Relaxed surfaces of MnCo3Sm2Si4 (P-4m2)

Miller indices refer to the conventional cell with roughly a = 3.9 Å, c = 10.0 Å. A slab's termination, or an adsorbate's site, needn't be the most stable one. Unless it was free, the lattice is the bulk crystal's, which may come from another functional.

A (001) slab (6 Co, 2 Mn, 8 Si and 4 Sm atoms, net moment 4.8 μB), relaxed in r2SCAN with the first 10 atoms held:
20
Lattice="3.9214 0 0 0 3.9214 0 0 0 34.2168" pbc="T T F"
Si 0 1.961 12.581
Mn 0 0 13.895
Co 1.961 1.961 13.895
Si 1.961 0 15.209
Sm 0 1.961 16.462
Si 1.961 0 17.755
Co 0 0 18.908
Co 1.961 1.961 18.908
Si 0 1.961 20.06
Sm 1.961 0 21.353
Si 1.961 0 7.886
Co 0 0 8.916
Co 1.961 1.961 8.919
Si 0 1.961 10.024
Sm 1.961 0 11.355
Si 0 1.961 22.599
Mn 0 0 23.911
Co 1.961 1.961 23.943
Si 1.961 0 25.267
Sm 0 1.961 26.268

A (001) slab (12 Co, 4 Mn, 16 Si and 8 Sm atoms, net moment 10.6 μB), relaxed in r2SCAN with the first 22 atoms held:
40
Lattice="5.5457 0 0 0 5.5457 0 0 0 35.5099" pbc="T T F"
Sm 1.386 1.386 12.864
Sm 4.159 4.159 12.864
Si 4.159 1.386 14.157
Si 1.386 4.159 14.157
Co 0 0 15.309
Co 2.773 0 15.309
Co 0 2.773 15.309
Co 2.773 2.773 15.309
Si 1.386 1.386 16.462
Si 4.159 4.159 16.462
Sm 4.159 1.386 17.755
Sm 1.386 4.159 17.755
Si 1.386 1.386 19.008
Si 4.159 4.159 19.008
Mn 0 0 20.322
Co 2.773 0 20.322
Co 0 2.773 20.322
Mn 2.773 2.773 20.322
Si 4.159 1.386 21.635
Si 1.386 4.159 21.635
Sm 1.386 1.386 22.888
Sm 4.159 4.159 22.888
Sm 4.159 1.386 8.018
Si 1.386 1.386 8.988
Si 4.159 4.159 8.988
Co 2.772 -0.001 10.325
Co 0.001 2.773 10.325
Mn 2.741 2.804 10.282
Mn 0.031 5.514 10.282
Si 4.159 1.386 11.583
Si 1.386 4.159 11.643
Si 4.159 1.386 24.141
Si 1.386 4.159 24.215
Co 2.792 0.019 25.316
Co 5.529 0.017 25.317
Co 2.79 2.756 25.317
Co 5.527 2.754 25.316
Si 1.386 1.386 26.432
Si 4.159 4.159 26.432
Sm 1.386 4.159 27.437

A (103) slab (15 Co, 5 Mn, 20 Si and 10 Sm atoms, net moment 11.2 μB), relaxed in r2SCAN with the first 14 atoms held:
50
Lattice="3.9214 0 0 0 15.4562 0 0 0 26.9054" pbc="T T F"
Co 1.961 1.759 11.545
Mn 0 9.487 11.545
Co 0 0.266 12.817
Co 1.961 7.995 12.817
Si 1.961 5.65 13.089
Si 0 13.483 13.211
Sm 0 3.345 13.407
Sm 1.961 11.152 13.499
Si 1.961 1.014 13.694
Si 0 8.847 13.817
Mn 0 6.502 14.089
Co 1.961 14.23 14.089
Co 1.961 5.01 15.36
Co 0 12.738 15.36
Co 0 6.182 7.932
Si 1.961 11.613 8.008
Co 1.961 13.921 8.049
Si 0 4.005 8.245
Sm 0 9.405 8.367
Sm 1.961 1.749 8.469
Si 1.961 7.055 8.587
Si 0 14.935 8.651
Co 1.961 4.767 9.049
Mn 0 12.506 8.962
Co 0 3.243 10.339
Co 1.961 10.989 10.304
Si 1.961 8.655 10.521
Si 0 1.004 10.654
Sm 0 6.341 10.86
Sm 1.961 14.149 10.946
Si 1.961 3.996 11.173
Si 0 11.833 11.246
Si 1.961 2.651 15.648
Si 0 10.494 15.741
Sm 0 0.351 15.953
Sm 1.961 8.148 16.04
Si 1.961 13.487 16.24
Si 0 5.822 16.366
Mn 0 3.485 16.639
Co 1.961 11.253 16.573
Co 1.961 1.97 17.913
Co 0 9.717 17.864
Si 1.961 15.05 18.187
Si 0 7.42 18.324
Sm 0 12.703 18.405
Sm 1.961 5.073 18.536
Si 1.961 10.48 18.674
Si 0 2.861 18.898
Co 1.961 8.296 18.96
Mn 0 0.538 19.187

A (104) slab (15 Co, 5 Mn, 20 Si and 10 Sm atoms, net moment 12.6 μB), relaxed in r2SCAN with the first 15 atoms held:
50
Lattice="3.9214 0 0 0 18.6154 0 0 0 26.0699" pbc="T T F"
Si 1.961 12.023 11.92
Co 1.961 0.442 12.005
Co 1.961 9.75 12.005
Sm 0 14.371 11.954
Si 1.961 16.698 11.954
Si 0 1.15 13.111
Sm 1.961 3.477 13.111
Si 0 5.825 13.145
Co 0 8.098 13.06
Mn 0 17.406 13.06
Si 1.961 8.719 14.032
Co 1.961 6.446 14.116
Sm 0 11.067 14.065
Si 1.961 13.394 14.065
Co 1.961 15.754 14.116
Si 1.961 4.699 7.695
Sm 0 2.565 7.913
Co 1.961 6.961 8.104
Mn 0 5.457 8.81
Si 0 7.895 8.825
Sm 1.961 10.155 8.955
Si 0 12.42 9.025
Co 0 14.62 9.027
Si 1.961 1.368 9.791
Si 1.961 15.385 9.801
Co 1.961 3.741 9.909
Co 1.961 13.063 9.924
Sm 0 17.71 9.912
Mn 0 2.081 10.956
Si 0 4.455 10.986
Sm 1.961 6.797 10.994
Si 0 9.127 11.018
Co 0 11.387 10.999
Sm 1.961 0.146 15.215
Si 0 2.533 15.249
Co 0 4.792 15.158
Mn 0 14.083 15.171
Si 0 16.433 15.229
Co 1.961 3.158 16.139
Si 1.961 5.382 16.129
Sm 0 7.656 16.095
Si 1.961 10.006 16.18
Co 1.961 12.405 16.22
Co 0 1.491 17.223
Mn 0 10.803 17.316
Si 0 13.151 17.327
Sm 1.961 15.402 17.277
Si 0 17.779 17.391
Si 1.961 2.12 18.06
Co 1.961 18.554 18.122
